Relaxed surfaces of SrN2NiLi2Cu (Amm2)

Miller indices refer to the conventional cell with roughly a = 3.6 Å, b = 3.7 Å, c = 14.1 Å. A slab's termination, or an adsorbate's site, needn't be the most stable one. Unless it was free, the lattice is the bulk crystal's, which may come from another functional.

A (001) slab (2 Cu, 4 Li, 4 N, 2 Ni and 2 Sr atoms), relaxed in r2SCAN with the first 6 atoms held:
14
Lattice="3.5624 0 0 0 3.7318 0 0 0 28.3082" pbc="T T F"
N 0 1.866 12.608
Ni 1.781 1.866 12.575
Li 0 0 13.521
Li 0 1.866 14.787
N 0 0 15.643
Cu 1.781 0 15.735
Li 0 0 7.696
Cu 1.781 1.866 8.531
N 0 1.866 8.639
Sr 0 0 10.603
Sr 0 1.866 17.693
N 0 0 19.695
Ni 1.781 0 19.684
Li 0 1.866 20.616
